Relaxed surfaces of GeSiCa4 (P4/mmm)

Miller indices refer to the conventional cell with roughly a = 5.1 Å, c = 7.2 Å. A slab's termination, or an adsorbate's site, needn't be the most stable one. Unless it was free, the lattice is the bulk crystal's, which may come from another functional.

A (101) slab with NH2 added as an adsorbate (8 Ca, 2 Ge, 2 H, 1 N and 2 Si atoms, net moment 1 μB), relaxed in r2SCAN with the first 6 atoms held:
15
Lattice="5.067 0 0 0 8.7767 0 0 0 21.2282" pbc="T T F"
Ca 0 0.003 6.286
Ca 2.533 4.388 6.286
Si 2.533 1.464 7.27
Ge 0 5.852 7.268
Ca 0 2.923 8.332
Ca 2.533 7.317 8.335
Ca 0.005 5.843 10.393
Ca 2.528 1.337 10.615
Si 2.544 7.102 11.326
Ge 5.064 2.993 11.383
Ca 2.535 4.28 12.415
Ca 5.057 0.271 12.62
N 2.506 0.651 13.154
H 2.526 8.54 13.667
H 2.53 1.376 13.878

A (101) slab with NH2 added as an adsorbate (8 Ca, 2 Ge, 2 H, 1 N and 2 Si atoms, net moment 1 μB), relaxed in r2SCAN with the first 6 atoms held:
15
Lattice="5.067 0 0 0 8.7767 0 0 0 21.2282" pbc="T T F"
Ca 0 0.003 6.286
Ca 2.533 4.388 6.286
Si 2.533 1.464 7.27
Ge 0 5.852 7.268
Ca 0 2.923 8.332
Ca 2.533 7.317 8.335
Ca 2.53 1.465 10.289
Ca 5.059 5.755 10.399
Ge 0.006 2.789 11.474
Si 2.51 7.214 11.48
Ca 2.531 4.248 12.419
Ca 5.037 8.648 12.429
H 2.424 0.719 13.04
N 2.627 8.486 13.029
H 2.473 8.113 13.963

A (101) slab with NH2 added as an adsorbate (8 Ca, 2 Ge, 2 H, 1 N and 2 Si atoms, net moment 1 μB), relaxed in r2SCAN with the first 6 atoms held:
15
Lattice="5.067 0 0 0 8.7767 0 0 0 21.2282" pbc="T T F"
Ca 0 0.003 6.286
Ca 2.533 4.388 6.286
Si 2.533 1.464 7.27
Ge 0 5.852 7.268
Ca 0 2.923 8.332
Ca 2.533 7.317 8.335
Ca 5.011 5.8 10.327
Ca 2.573 1.493 10.621
Si 2.59 7.315 11.357
Ge 0.019 2.965 11.601
Ca 0.091 8.209 12.869
Ca 2.001 4.918 13.037
N 0.719 6.432 14.38
H 5.056 6.012 14.956
H 1.348 6.86 15.064

A (101) slab (8 Ca, 2 Ge and 2 Si atoms), relaxed in r2SCAN with the first 6 atoms held:
12
Lattice="5.067 0 0 0 8.7767 0 0 0 21.2282" pbc="T T F"
Ca 0 0.003 6.286
Ca 2.533 4.388 6.286
Si 2.533 1.464 7.27
Ge 0 5.852 7.268
Ca 0 2.923 8.332
Ca 2.533 7.317 8.335
Ca 2.534 1.459 10.393
Ca 0 5.855 10.395
Ge 0 2.925 11.461
Si 2.533 7.313 11.457
Ca 2.535 4.386 12.439
Ca 0.001 8.776 12.443
